Relaxed crystal structures

Ta3MnFe8 (R3m), relaxed in r2SCAN:
{"group": "R3m", "cell": {"a": 4.819, "c": 23.648}, "sites": [["Ta", "3a", 0, 0, 0], ["Ta", "3a", 0, 0, 0.1269], ["Ta", "3a", 0, 0, 0.5065], ["Mn", "3a", 0, 0, 0.6282], ["Fe", "3a", 0, 0, 0.3152], ["Fe", "3a", 0, 0, 0.8151], ["Fe", "9b", 0.1667, 0.8333, 0.3985], ["Fe", "9b", 0.1671, 0.8329, 0.8987]]}

YFeSi (P4/nmm), relaxed in r2SCAN:
{"group": "P4/nmm", "origin": 2, "cell": {"a": 3.929, "c": 7.145}, "sites": [["Y", "2c", 0.25, 0.25, 0.334], ["Fe", "2a", 0.75, 0.25, 0], ["Si", "2c", 0.25, 0.25, 0.7863]]}

Fe2Al3 (I4/mmm), relaxed in r2SCAN:
{"group": "I4/mmm", "cell": {"a": 2.956, "c": 14.215}, "sites": [["Fe", "4e", 0, 0, 0.3987], ["Al", "2a", 0, 0, 0], ["Al", "4e", 0, 0, 0.1894]]}

Fe2Al3 (I4/mmm), relaxed in OFR2:
{"group": "I4/mmm", "cell": {"a": 2.916, "c": 14.179}, "sites": [["Fe", "4e", 0, 0, 0.3991], ["Al", "2a", 0, 0, 0], ["Al", "4e", 0, 0, 0.1886]]}

Fe5Ga2Si (C2/m), relaxed in r2SCAN:
{"group": "C2/m", "cell": {"a": 8.003, "b": 3.734, "c": 7.444, "beta": 117.35}, "sites": [["Fe", "2a", 0, 0, 0], ["Fe", "4i", 0.2449, 0, 0.3826], ["Fe", "4i", 0.2517, 0, 0.8644], ["Ga", "4i", 0.4885, 0, 0.2367], ["Si", "2c", 0, 0, 0.5]]}

Mn3FeCo4 (P4/mmm), relaxed in r2SCAN:
{"group": "P4/mmm", "cell": {"a": 2.84, "c": 11.39}, "sites": [["Mn", "1a", 0, 0, 0], ["Mn", "2g", 0, 0, 0.2495], ["Fe", "1b", 0, 0, 0.5], ["Co", "2h", 0.5, 0.5, 0.1241], ["Co", "2h", 0.5, 0.5, 0.3789]]}
